Relaxed structures from a DFT study of Cu on Si's site at the Si core of the basal 30° Shockley partial in SiC (P63mc)

They can include metastable forms and reference structures, such as a clean host or a free molecule. Learned potentials proposed many of the starting structures, and made any amorphous part.

The defect in the dipole's cell (C448CuSi447, charge -2, net moment 1 μB), relaxed in r2SCAN:
896
Lattice="19.1785 -20.1684 -0.681 18.2296 20.1684 0.7312 0 0 12.3107" pbc="T T T"
C 20.712 -0.309 0.018
Si 11.869 0.264 0.049
Si 17.149 0.311 0.037
Si 20.825 -2.195 0.142
C 15.395 -0.33 0.091
C 17.271 -17.956 0.184
Si 20.832 -17.333 0.191
C 20.887 -15.443 0.245
C 20.897 -5.353 0.245
Si 19.108 -4.727 0.232
C 19.053 -2.833 0.163
C 24.44 -2.796 0.195
Si 15.493 -2.219 0.196
Si 26.229 -2.129 0.232
C 15.553 -15.433 0.279
Si 19.11 -14.81 0.255
C 19.141 -12.914 0.288
C 24.501 -12.929 0.313
Si 15.582 -12.289 0.322
Si 20.924 -12.29 0.29
C 15.593 -10.402 0.324
C 20.931 -10.4 0.302
Si 17.368 -9.772 0.302
Si 22.713 -9.763 0.323
C 17.362 -7.879 0.286
C 22.704 -7.865 0.318
Si 15.583 -7.261 0.3
Si 20.92 -7.242 0.285
C 15.562 -5.375 0.274
Si 13.783 -4.756 0.313
Si 24.477 -4.689 0.285
C 13.742 -2.862 0.278
Si 10.25 -2.319 0.338
C 13.806 -12.901 0.361
C 10.257 -10.389 0.427
C 26.287 -10.407 0.384
Si 12.036 -9.776 0.375
C 12.033 -7.891 0.357
Si 10.253 -7.287 0.418
Si 26.284 -7.209 0.393
C 10.249 -5.413 0.422
C 26.279 -5.307 0.361
Si 28.07 -9.768 0.45
C 28.065 -7.861 0.476
Si 8.479 -4.786 0.496
Si 29.89 -4.698 0.539
C 8.486 -2.906 0.535
C 31.672 -5.356 0.593
C 29.939 -2.82 0.589
Si 4.996 -2.222 0.649
Si 8.667 0.247 0.592
C 3.219 -2.844 0.663
Si 31.743 -2.18 0.681
C 5.073 -0.328 0.747
C 31.908 -0.292 0.801
Si 3.323 0.312 0.774
Si 35.418 0.32 0.829
Si 30.147 0.342 0.9
C 3.425 2.202 0.87
Si 7.05 2.787 0.937
C 8.847 2.114 0.989
C 30.216 2.249 1.011
Si 33.734 2.843 0.953
C 7.09 4.684 0.995
Si 5.302 5.337 0.962
Si 7.111 7.86 1.04
C 28.499 4.835 1.149
Si 10.699 5.296 1.123
Si 32.012 5.372 1.065
C 10.69 7.21 1.124
Si 28.47 2.943 1.173
C 26.709 7.301 1.234
Si 12.472 7.853 1.206
Si 28.488 7.9 1.172
C 12.464 9.751 1.216
Si 24.927 10.398 1.229
C 24.928 12.282 1.223
Si 12.47 12.925 1.247
C 24.991 2.259 1.329
C 12.498 4.683 1.26
C 23.177 4.757 1.328
Si 16.08 5.349 1.33
Si 21.407 5.371 1.347
Si 26.717 5.412 1.251
C 16.052 7.245 1.285
C 21.381 7.267 1.312
Si 17.829 7.875 1.306
Si 23.154 7.897 1.287
C 17.817 9.765 1.293
C 23.148 9.78 1.266
Si 14.248 10.39 1.261
Si 19.596 10.399 1.293
C 14.253 12.289 1.28
C 19.602 12.293 1.299
Si 17.825 12.916 1.307
Si 23.158 12.908 1.27
C 17.851 14.805 1.337
C 23.173 14.792 1.3
Si 16.076 15.441 1.335
Si 21.408 15.431 1.335
C 14.341 2.189 1.426
C 19.706 2.216 1.435
Si 12.526 2.785 1.356
Si 17.922 2.836 1.432
Si 23.234 2.861 1.383
C 17.865 4.726 1.362
C 16.13 17.335 1.395
Si 17.917 17.965 1.413
C 23.356 -0.288 1.534
Si 19.814 0.319 1.542
Si 25.141 0.355 1.522
C 18.004 19.859 1.49
C 18.06 -0.321 1.58
Si 14.454 0.298 1.604
C 19.931 -17.959 1.715
Si 18.163 -17.33 1.732
C 16.394 -2.846 1.735
C 21.731 -2.821 1.7
Si 18.154 -2.209 1.69
Si 23.515 -2.17 1.706
C 12.663 -0.352 1.696
C 18.215 -15.439 1.788
Si 16.442 -14.807 1.819
Si 21.791 -14.816 1.794
C 21.818 -12.917 1.826
Si 18.25 -12.291 1.832
Si 23.605 -12.294 1.849
C 18.26 -10.402 1.839
Si 20.038 -9.768 1.838
C 14.695 -7.879 1.847
C 20.03 -7.873 1.826
Si 18.249 -7.252 1.818
C 18.225 -5.364 1.783
C 23.579 -5.344 1.82
Si 16.443 -4.739 1.794
Si 21.787 -4.714 1.779
C 27.201 -2.742 1.829
Si 12.829 -2.235 1.809
C 16.471 -12.912 1.852
Si 12.921 -12.278 1.912
C 12.928 -10.395 1.905
C 23.609 -10.399 1.868
Si 14.701 -9.772 1.866
Si 25.393 -9.76 1.914
C 25.386 -7.853 1.921
Si 12.913 -7.267 1.884
Si 23.597 -7.231 1.861
C 12.894 -5.379 1.868
Si 11.114 -4.759 1.944
Si 27.184 -4.649 1.911
Si 9.364 -9.777 1.975
C 9.362 -7.897 1.962
Si 7.589 -7.278 2.022
Si 28.963 -7.221 2.033
C 7.597 -5.4 2.045
C 28.972 -5.326 2.049
C 11.067 -2.832 1.951
Si 5.837 -4.751 2.104
Si 7.664 -2.26 2.117
Si 29.051 -2.14 2.132
Si 32.573 -4.717 2.156
C 5.875 -2.856 2.162
C 32.626 -2.823 2.22
Si 2.344 -2.208 2.213
C 7.826 -0.368 2.195
Si 34.421 -2.197 2.26
C 2.42 -0.314 2.29
Si 0.664 0.318 2.311
Si 6.024 0.287 2.276
C 29.379 -0.364 2.371
C 34.522 -0.305 2.357
Si 32.751 0.327 2.386
Cu 27.645 0.536 2.425
C 6.125 2.174 2.443
Si 4.342 2.819 2.427
C 32.847 2.221 2.486
C 4.394 4.712 2.485
Si 9.782 2.727 2.62
Si 31.083 2.858 2.553
C 9.791 4.644 2.625
C 31.126 4.754 2.609
Si 8.001 5.309 2.558
C 8.008 7.219 2.584
C 27.601 2.488 2.69
Si 29.362 5.412 2.689
C 29.378 7.3 2.703
Si 9.792 7.849 2.652
C 9.786 9.752 2.679
Si 11.568 10.393 2.745
Si 25.871 2.92 2.828
C 25.806 4.816 2.806
Si 13.397 5.329 2.801
C 13.375 7.229 2.761
C 24.035 7.294 2.824
Si 15.155 7.866 2.812
Si 20.494 7.883 2.848
Si 25.817 7.9 2.779
C 15.143 9.758 2.807
C 20.485 9.772 2.831
C 25.814 9.78 2.76
Si 16.925 10.395 2.829
Si 22.262 10.402 2.811
C 11.568 12.296 2.77
C 16.93 12.291 2.841
C 22.266 12.292 2.811
Si 15.15 12.918 2.829
Si 20.494 12.915 2.839
C 11.607 2.135 2.898
C 22.353 2.23 2.94
C 15.191 4.713 2.87
C 20.525 4.737 2.899
Si 18.748 5.359 2.894
Si 24.052 5.404 2.85
C 18.72 7.255 2.852
C 15.175 14.808 2.859
C 20.515 14.802 2.869
Si 18.746 15.437 2.885
C 18.794 17.33 2.942
C 25.941 -0.306 3.05
C 17.038 2.206 2.981
Si 15.242 2.823 2.954
Si 20.583 2.845 2.96
C 15.404 -0.334 3.135
C 20.698 -0.312 3.101
Si 17.154 0.31 3.094
Si 22.457 0.33 3.056
C 19.049 -2.834 3.243
Si 20.819 -2.198 3.219
C 17.27 -17.956 3.262
Si 20.834 -17.334 3.266
C 20.888 -15.443 3.322
Si 19.111 -14.81 3.332
C 15.563 -5.375 3.348
C 20.895 -5.356 3.324
Si 19.107 -4.728 3.311
C 13.743 -2.866 3.334
C 24.43 -2.82 3.274
Si 15.494 -2.222 3.261
Si 26.223 -2.092 3.284
Si 11.793 0.254 3.297
C 15.553 -15.433 3.357
C 13.807 -12.901 3.44
C 19.141 -12.914 3.365
C 24.499 -12.926 3.39
Si 15.583 -12.289 3.398
Si 20.924 -12.29 3.367
C 15.593 -10.402 3.399
C 20.931 -10.4 3.38
Si 17.369 -9.772 3.378
Si 22.713 -9.764 3.401
C 12.033 -7.891 3.434
C 17.362 -7.879 3.361
C 22.704 -7.866 3.397
Si 15.584 -7.261 3.377
Si 20.919 -7.243 3.363
C 26.276 -5.311 3.44
Si 13.784 -4.758 3.385
Si 24.471 -4.695 3.361
C 10.256 -10.387 3.506
C 26.287 -10.407 3.462
Si 12.036 -9.775 3.451
Si 28.07 -9.768 3.528
Si 10.252 -7.288 3.486
Si 26.283 -7.21 3.471
C 10.248 -5.415 3.492
C 28.065 -7.862 3.554
Si 8.476 -4.791 3.585
Si 29.885 -4.698 3.625
C 8.474 -2.917 3.646
Si 10.229 -2.317 3.598
C 31.669 -5.354 3.671
C 3.219 -2.844 3.735
C 29.928 -2.819 3.694
Si 4.998 -2.222 3.718
Si 31.727 -2.175 3.763
C 5.083 -0.327 3.79
Si 3.327 0.311 3.831
Si 8.594 0.262 3.841
C 31.852 -0.286 3.921
Si 35.417 0.321 3.907
Si 30.051 0.351 3.931
C 3.428 2.201 3.945
Si 7.036 2.802 4.021
Si 33.732 2.843 4.028
Si 5.299 5.343 4.041
C 8.812 2.138 4.085
C 30.198 2.244 4.092
C 7.082 4.694 4.074
Si 32.012 5.372 4.141
Si 7.11 7.86 4.117
C 10.219 -0.507 4.16
Si 28.455 2.928 4.191
Si 10.7 5.296 4.197
C 10.69 7.21 4.2
C 12.503 4.687 4.331
C 28.49 4.824 4.255
Si 26.712 5.413 4.317
C 26.709 7.302 4.313
Si 12.473 7.852 4.284
Si 28.488 7.903 4.251
C 12.464 9.751 4.293
C 23.148 9.781 4.346
Si 14.248 10.391 4.339
Si 24.927 10.399 4.306
C 24.928 12.283 4.3
Si 12.469 12.925 4.324
Si 23.158 12.908 4.346
C 24.989 2.257 4.398
Si 12.539 2.795 4.428
C 17.863 4.725 4.441
C 23.177 4.757 4.406
Si 16.078 5.347 4.409
Si 21.407 5.371 4.425
C 16.051 7.244 4.363
C 21.381 7.267 4.39
Si 17.828 7.875 4.384
Si 23.153 7.898 4.364
C 17.817 9.765 4.371
Si 19.596 10.399 4.371
C 14.252 12.289 4.358
C 19.602 12.293 4.377
Si 17.825 12.916 4.385
C 17.851 14.805 4.415
C 23.173 14.793 4.373
Si 16.076 15.441 4.412
Si 21.408 15.431 4.411
Si 25.092 0.348 4.501
C 14.358 2.191 4.498
C 19.702 2.215 4.515
Si 17.919 2.834 4.511
Si 23.231 2.861 4.454
C 16.131 17.334 4.471
Si 17.917 17.965 4.49
C 23.33 -0.294 4.62
Si 19.802 0.318 4.623
C 18.003 19.859 4.569
C 18.041 -0.32 4.662
Si 14.539 0.297 4.666
C 19.934 -17.96 4.792
Si 18.164 -17.331 4.809
C 16.382 -2.842 4.814
C 21.725 -2.825 4.779
Si 18.146 -2.209 4.769
Si 23.503 -2.176 4.766
C 12.848 -0.367 4.753
C 18.216 -15.439 4.866
Si 16.443 -14.807 4.895
Si 21.788 -14.812 4.872
C 16.471 -12.911 4.929
C 21.817 -12.915 4.904
Si 18.25 -12.29 4.909
Si 23.605 -12.294 4.928
C 18.259 -10.401 4.917
C 23.609 -10.399 4.947
Si 14.707 -9.777 4.943
Si 20.038 -9.768 4.916
C 14.706 -7.892 4.925
C 20.029 -7.873 4.904
Si 18.247 -7.252 4.895
Si 23.596 -7.232 4.941
C 12.928 -5.418 4.946
C 18.222 -5.364 4.861
C 23.577 -5.346 4.902
Si 16.438 -4.737 4.873
Si 21.784 -4.717 4.857
C 27.191 -2.741 4.906
Si 12.875 -2.261 4.883
Si 12.924 -12.274 4.99
C 12.93 -10.393 4.983
Si 25.393 -9.76 4.992
C 9.364 -7.889 5.041
C 25.386 -7.854 5
Si 12.93 -7.287 4.961
Si 11.154 -4.838 5.019
Si 27.182 -4.654 4.984
C 11.167 -3.008 5.021
Si 9.365 -9.772 5.053
Si 7.587 -7.279 5.102
Si 28.961 -7.225 5.111
C 7.589 -5.404 5.125
C 28.968 -5.331 5.129
Si 5.828 -4.756 5.183
Si 32.576 -4.718 5.23
C 5.843 -2.869 5.242
Si 7.601 -2.252 5.198
Si 29.011 -2.145 5.208
C 32.634 -2.826 5.293
Si 2.352 -2.209 5.29
Si 34.425 -2.198 5.335
C 7.615 -0.358 5.295
C 2.439 -0.313 5.366
C 34.527 -0.305 5.432
Si 0.673 0.317 5.387
Si 5.928 0.303 5.367
C 29.158 -0.263 5.492
Si 32.763 0.332 5.451
C 6.101 2.188 5.523
Si 4.332 2.831 5.507
C 32.847 2.223 5.563
Si 31.084 2.858 5.619
C 4.388 4.719 5.563
Si 8.002 5.31 5.635
Si 9.8 2.74 5.687
C 9.797 4.651 5.702
C 31.127 4.754 5.686
C 8.008 7.22 5.662
Si 9.793 7.849 5.73
C 27.59 2.376 5.77
Si 29.37 5.425 5.761
C 13.374 7.227 5.84
C 29.381 7.306 5.782
C 9.787 9.752 5.757
C 25.815 9.782 5.838
Si 11.568 10.393 5.823
C 11.568 12.297 5.848
C 10.245 -0.515 5.901
Si 25.837 2.92 5.895
C 25.821 4.799 5.881
Si 13.395 5.325 5.882
Si 24.054 5.397 5.925
C 18.72 7.255 5.93
C 24.041 7.287 5.901
Si 15.154 7.865 5.89
Si 20.495 7.883 5.926
Si 25.819 7.902 5.855
C 15.143 9.757 5.885
C 20.485 9.772 5.909
Si 16.925 10.394 5.907
Si 22.262 10.403 5.889
C 16.93 12.291 5.919
C 22.267 12.294 5.889
Si 15.15 12.917 5.906
Si 20.494 12.916 5.916
C 15.177 14.807 5.936
C 20.517 14.803 5.946
C 11.638 2.153 5.957
C 22.356 2.23 6.019
Si 15.238 2.822 6.035
Si 20.583 2.845 6.038
C 15.189 4.712 5.951
C 20.526 4.736 5.977
Si 18.749 5.359 5.972
Si 18.747 15.437 5.963
C 18.797 17.331 6.019
C 25.935 -0.287 6.068
Si 22.45 0.332 6.132
Si 27.582 0.553 6.112
C 17.035 2.206 6.063
C 15.396 -0.33 6.247
C 20.696 -0.312 6.182
Si 11.87 0.264 6.204
Si 17.149 0.311 6.193
C 17.27 -17.956 6.338
Si 20.833 -17.333 6.345
C 19.048 -2.835 6.32
C 24.426 -2.805 6.349
Si 20.817 -2.199 6.296
C 15.554 -15.433 6.434
C 20.887 -15.442 6.4
Si 19.111 -14.81 6.41
C 19.141 -12.913 6.443
Si 20.924 -12.29 6.445
C 17.362 -7.879 6.441
Si 20.919 -7.244 6.442
C 15.562 -5.375 6.429
C 20.894 -5.356 6.403
Si 19.106 -4.728 6.388
Si 24.471 -4.696 6.437
C 13.742 -2.862 6.433
Si 15.493 -2.219 6.352
Si 26.206 -2.134 6.355
C 13.808 -12.902 6.517
C 24.501 -12.929 6.468
Si 15.584 -12.289 6.477
C 15.593 -10.402 6.479
C 20.931 -10.4 6.458
C 26.287 -10.407 6.54
Si 12.036 -9.775 6.53
Si 17.369 -9.772 6.457
Si 22.713 -9.763 6.48
C 12.033 -7.891 6.512
C 22.704 -7.866 6.476
Si 15.583 -7.261 6.455
Si 26.283 -7.21 6.549
C 26.277 -5.305 6.519
Si 13.783 -4.756 6.468
Si 10.25 -2.319 6.493
C 10.256 -10.387 6.583
Si 28.069 -9.768 6.606
C 28.064 -7.861 6.632
Si 10.252 -7.286 6.573
C 10.249 -5.412 6.577
C 31.671 -5.351 6.747
Si 8.479 -4.785 6.651
Si 29.889 -4.695 6.693
C 8.486 -2.906 6.69
Si 8.667 0.247 6.747
C 3.219 -2.844 6.818
C 29.937 -2.802 6.751
Si 4.996 -2.222 6.804
Si 31.747 -2.188 6.834
C 5.074 -0.328 6.902
Si 3.324 0.312 6.929
C 31.881 -0.296 6.977
Si 30.135 0.342 7.035
Si 35.418 0.321 6.982
C 3.425 2.202 7.025
C 8.847 2.114 7.144
Si 7.05 2.787 7.092
Si 33.733 2.844 7.104
Si 5.302 5.337 7.118
C 30.203 2.244 7.168
C 7.09 4.684 7.15
Si 32.014 5.372 7.217
Si 7.111 7.86 7.195
Si 28.476 2.967 7.285
C 28.492 4.829 7.318
Si 10.698 5.296 7.278
C 10.69 7.21 7.279
Si 28.489 7.903 7.329
C 12.498 4.683 7.415
Si 26.712 5.415 7.397
C 16.052 7.245 7.441
C 26.709 7.299 7.389
Si 12.472 7.853 7.362
Si 23.156 7.894 7.442
C 12.464 9.752 7.371
C 17.817 9.765 7.449
C 23.149 9.777 7.423
Si 14.247 10.391 7.417
Si 19.596 10.399 7.449
Si 24.927 10.397 7.384
C 14.252 12.29 7.436
C 24.927 12.282 7.379
Si 12.469 12.926 7.401
Si 23.158 12.908 7.425
C 24.998 2.253 7.481
Si 12.526 2.785 7.511
Si 23.228 2.861 7.535
C 17.865 4.726 7.518
C 23.182 4.754 7.484
Si 16.079 5.349 7.486
Si 21.408 5.37 7.503
C 21.384 7.265 7.468
Si 17.829 7.875 7.462
C 19.602 12.293 7.455
Si 17.825 12.916 7.462
C 17.851 14.805 7.492
C 23.173 14.792 7.455
Si 16.077 15.44 7.489
Si 21.408 15.431 7.491
C 16.132 17.334 7.548
Si 25.079 0.351 7.61
C 14.341 2.189 7.582
C 19.705 2.216 7.593
Si 17.921 2.836 7.589
Si 17.918 17.965 7.567
C 18.004 19.86 7.644
C 18.058 -0.321 7.74
C 23.342 -0.298 7.7
Si 19.81 0.32 7.704
Si 18.152 -2.21 7.847
Si 14.454 0.298 7.76
C 19.932 -17.959 7.869
Si 18.164 -17.329 7.886
C 18.217 -15.438 7.943
Si 21.791 -14.816 7.949
C 18.225 -5.365 7.939
Si 21.783 -4.716 7.935
C 16.393 -2.846 7.891
C 21.728 -2.823 7.858
Si 23.505 -2.18 7.853
C 12.663 -0.352 7.852
Si 16.444 -14.806 7.973
C 16.473 -12.911 8.006
C 21.819 -12.917 7.982
Si 18.251 -12.29 7.987
Si 23.605 -12.294 8.005
C 18.26 -10.401 7.994
C 23.609 -10.399 8.025
Si 14.702 -9.772 8.021
Si 20.038 -9.767 7.994
C 14.694 -7.88 8.003
C 20.03 -7.872 7.982
Si 12.913 -7.267 8.039
Si 18.248 -7.252 7.974
Si 23.597 -7.229 8.019
C 12.894 -5.379 8.024
C 23.579 -5.337 7.98
Si 16.442 -4.739 7.951
C 27.205 -2.724 7.98
Si 12.829 -2.235 7.965
Si 12.923 -12.277 8.067
C 12.928 -10.396 8.061
Si 9.364 -9.775 8.13
Si 25.393 -9.76 8.069
C 9.361 -7.897 8.118
C 25.386 -7.851 8.077
Si 11.114 -4.759 8.1
Si 27.188 -4.65 8.062
C 11.067 -2.832 8.107
Si 7.588 -7.277 8.178
Si 28.963 -7.222 8.188
C 7.597 -5.4 8.2
C 28.973 -5.321 8.204
Si 5.837 -4.75 8.26
Si 32.577 -4.719 8.31
C 5.875 -2.856 8.317
Si 7.664 -2.26 8.272
Si 29.052 -2.156 8.292
C 32.632 -2.825 8.373
Si 2.345 -2.208 8.368
Si 34.428 -2.199 8.414
C 7.826 -0.368 8.35
C 2.421 -0.314 8.444
Si 6.024 0.287 8.431
C 34.525 -0.305 8.509
Si 0.667 0.319 8.464
Si 32.761 0.33 8.54
Si 27.642 0.55 8.491
C 29.284 -0.293 8.589
C 6.125 2.174 8.598
C 32.847 2.221 8.639
Si 4.342 2.819 8.582
C 4.394 4.712 8.64
Si 31.089 2.859 8.709
Si 8 5.309 8.714
C 8.008 7.219 8.739
Si 9.781 2.727 8.775
C 9.791 4.644 8.781
C 31.128 4.753 8.763
Si 29.369 5.414 8.848
Si 9.792 7.849 8.808
C 9.787 9.752 8.835
C 27.625 2.369 8.857
C 13.375 7.23 8.916
C 29.378 7.298 8.858
Si 25.821 7.899 8.935
C 25.815 9.778 8.915
Si 11.568 10.393 8.9
C 11.568 12.298 8.926
Si 25.858 2.912 8.989
C 15.191 4.713 9.026
C 25.83 4.791 8.959
Si 13.396 5.329 8.956
Si 18.749 5.359 9.05
Si 24.059 5.392 9.006
C 18.721 7.255 9.008
C 24.044 7.282 8.979
Si 15.155 7.866 8.967
Si 20.496 7.882 9.004
C 15.143 9.758 8.962
C 20.485 9.771 8.986
Si 16.925 10.395 8.985
Si 22.263 10.401 8.966
C 16.931 12.291 8.997
C 22.266 12.291 8.967
Si 15.15 12.917 8.984
Si 20.494 12.915 8.994
C 15.177 14.807 9.014
C 20.516 14.802 9.024
Si 18.746 15.436 9.04
C 11.607 2.135 9.053
C 17.037 2.206 9.137
C 22.359 2.23 9.098
Si 15.242 2.823 9.109
Si 20.583 2.845 9.117
C 20.528 4.736 9.055
C 18.795 17.33 9.096
C 26.066 -0.244 9.166
Si 22.463 0.335 9.224
C 15.403 -0.334 9.292
C 20.707 -0.31 9.262
Si 17.152 0.31 9.252
C 17.273 -17.955 9.414
Si 20.834 -17.334 9.421
C 19.051 -2.833 9.4
C 24.449 -2.788 9.425
Si 15.493 -2.222 9.417
Si 20.821 -2.197 9.378
Si 26.243 -2.113 9.45
C 15.556 -15.431 9.51
C 20.888 -15.443 9.478
Si 19.111 -14.81 9.488
C 19.141 -12.914 9.521
C 24.499 -12.926 9.546
Si 20.924 -12.29 9.522
C 20.932 -10.399 9.535
Si 17.369 -9.772 9.534
C 17.362 -7.879 9.517
Si 15.583 -7.261 9.532
Si 20.919 -7.243 9.52
C 15.563 -5.375 9.504
C 20.895 -5.353 9.482
Si 13.784 -4.758 9.541
Si 19.107 -4.727 9.467
Si 24.48 -4.686 9.516
C 13.742 -2.867 9.49
Si 11.793 0.254 9.452
C 13.809 -12.901 9.593
Si 15.584 -12.289 9.553
C 15.593 -10.402 9.554
C 26.287 -10.407 9.617
Si 12.036 -9.776 9.607
Si 22.713 -9.763 9.557
C 12.033 -7.891 9.589
C 22.704 -7.864 9.553
Si 10.252 -7.288 9.641
Si 26.284 -7.209 9.626
C 10.248 -5.415 9.648
C 26.281 -5.302 9.594
C 10.256 -10.387 9.66
Si 28.07 -9.768 9.683
C 28.065 -7.86 9.708
Si 8.476 -4.791 9.74
C 31.671 -5.353 9.826
Si 29.89 -4.698 9.778
C 8.474 -2.917 9.801
C 29.937 -2.807 9.839
Si 10.229 -2.317 9.754
C 3.219 -2.844 9.89
Si 4.998 -2.222 9.873
Si 31.747 -2.184 9.921
C 5.083 -0.327 9.946
Si 3.328 0.311 9.986
Si 8.594 0.262 9.996
C 31.873 -0.293 10.069
Si 35.425 0.322 10.059
Si 30.11 0.351 10.14
C 3.428 2.201 10.1
C 8.812 2.138 10.241
Si 7.035 2.802 10.177
Si 33.738 2.846 10.183
C 7.082 4.694 10.229
Si 5.299 5.342 10.196
C 10.218 -0.507 10.316
C 30.212 2.242 10.253
Si 32.016 5.373 10.297
Si 7.11 7.86 10.273
Si 28.475 2.92 10.388
C 28.491 4.803 10.398
Si 10.7 5.296 10.352
C 10.69 7.21 10.355
Si 12.473 7.853 10.439
Si 28.489 7.904 10.406
C 12.464 9.751 10.448
C 12.503 4.687 10.486
Si 26.716 5.407 10.482
C 16.051 7.244 10.518
C 21.384 7.265 10.545
C 26.711 7.295 10.467
Si 17.829 7.875 10.539
Si 23.157 7.893 10.521
C 17.817 9.765 10.526
C 23.149 9.777 10.5
Si 14.248 10.391 10.494
Si 19.596 10.398 10.526
Si 24.927 10.398 10.461
C 14.252 12.29 10.513
C 19.602 12.293 10.532
C 24.928 12.283 10.455
Si 12.47 12.925 10.479
Si 17.826 12.916 10.54
Si 23.158 12.908 10.501
C 23.173 14.793 10.528
C 25.006 2.263 10.559
Si 12.539 2.795 10.583
Si 23.235 2.861 10.615
C 17.864 4.725 10.596
C 23.185 4.754 10.561
Si 16.078 5.347 10.564
Si 21.41 5.37 10.581
C 17.852 14.805 10.57
Si 16.078 15.44 10.568
Si 21.408 15.431 10.566
C 16.133 17.333 10.626
Si 17.919 17.964 10.645
Si 25.155 0.373 10.697
C 14.357 2.191 10.654
C 19.703 2.215 10.67
Si 17.919 2.834 10.666
C 18.008 19.859 10.721
C 18.042 -0.319 10.817
C 23.387 -0.285 10.767
Si 14.538 0.297 10.822
Si 19.805 0.319 10.781
C 19.934 -17.96 10.947
C 21.739 -2.817 10.933
Si 18.147 -2.208 10.925
Si 23.521 -2.169 10.933
C 12.847 -0.367 10.909
Si 18.164 -17.331 10.965
C 18.216 -15.439 11.021
Si 21.787 -14.812 11.028
C 18.222 -5.363 11.017
Si 16.438 -4.737 11.029
Si 21.788 -4.712 11.012
C 16.383 -2.842 10.969
Si 12.874 -2.261 11.038
Si 16.443 -14.807 11.052
C 16.471 -12.911 11.085
C 21.817 -12.915 11.06
Si 12.924 -12.275 11.143
Si 18.25 -12.29 11.065
Si 23.605 -12.294 11.083
C 12.93 -10.393 11.138
C 18.259 -10.401 11.072
C 23.609 -10.399 11.102
Si 14.707 -9.777 11.099
Si 20.038 -9.768 11.071
Si 25.393 -9.759 11.147
C 14.706 -7.892 11.08
C 20.029 -7.872 11.059
Si 12.93 -7.287 11.117
Si 18.247 -7.252 11.051
Si 23.598 -7.227 11.095
C 12.928 -5.418 11.101
C 23.583 -5.335 11.054
Si 27.187 -4.652 11.144
C 27.199 -2.731 11.064
Si 9.366 -9.773 11.209
C 9.364 -7.889 11.196
C 25.387 -7.851 11.153
Si 11.154 -4.838 11.174
C 11.167 -3.008 11.176
Si 7.588 -7.279 11.257
Si 28.962 -7.224 11.265
C 7.589 -5.405 11.281
C 28.971 -5.329 11.28
Si 5.827 -4.757 11.338
Si 32.578 -4.72 11.389
C 5.843 -2.869 11.397
Si 7.601 -2.252 11.354
Si 2.352 -2.209 11.446
Si 29.029 -2.145 11.375
C 32.637 -2.829 11.451
Si 34.429 -2.198 11.491
C 7.614 -0.358 11.45
C 2.439 -0.313 11.522
Si 0.673 0.317 11.543
Si 5.928 0.303 11.522
C 29.192 -0.268 11.636
C 34.541 -0.305 11.58
Si 32.784 0.333 11.608
C 6.101 2.188 11.678
C 32.856 2.225 11.714
Si 4.332 2.831 11.662
C 4.388 4.719 11.718
Si 9.8 2.74 11.843
Si 31.095 2.863 11.792
C 31.131 4.757 11.838
Si 8.002 5.31 11.791
C 8.008 7.22 11.817
C 27.602 2.368 11.934
C 9.797 4.651 11.858
Si 29.371 5.42 11.92
C 29.381 7.304 11.929
Si 9.793 7.849 11.886
C 9.787 9.752 11.912
C 25.826 4.796 12.04
Si 13.395 5.325 12.037
C 13.374 7.227 11.995
Si 15.154 7.865 12.045
Si 25.821 7.9 12.013
C 15.143 9.757 12.04
C 25.816 9.78 11.992
Si 11.569 10.393 11.978
Si 22.263 10.403 12.043
C 11.569 12.297 12.003
C 22.267 12.293 12.044
C 10.244 -0.515 12.056
C 11.638 2.154 12.113
Si 25.849 2.918 12.079
C 15.189 4.712 12.106
C 20.527 4.736 12.131
Si 18.749 5.359 12.126
Si 24.058 5.395 12.087
C 18.721 7.255 12.085
C 24.042 7.285 12.058
Si 20.495 7.883 12.081
C 20.485 9.772 12.063
Si 16.925 10.394 12.062
C 16.931 12.29 12.074
Si 15.151 12.917 12.062
Si 20.494 12.915 12.071
C 15.178 14.806 12.091
C 20.517 14.803 12.101
Si 18.747 15.437 12.118
C 17.035 2.206 12.218
C 22.36 2.231 12.172
Si 15.238 2.822 12.19
Si 20.586 2.844 12.192
C 18.797 17.332 12.175
C 26.005 -0.272 12.263
Si 22.477 0.335 12.293
Si 27.659 0.558 12.331
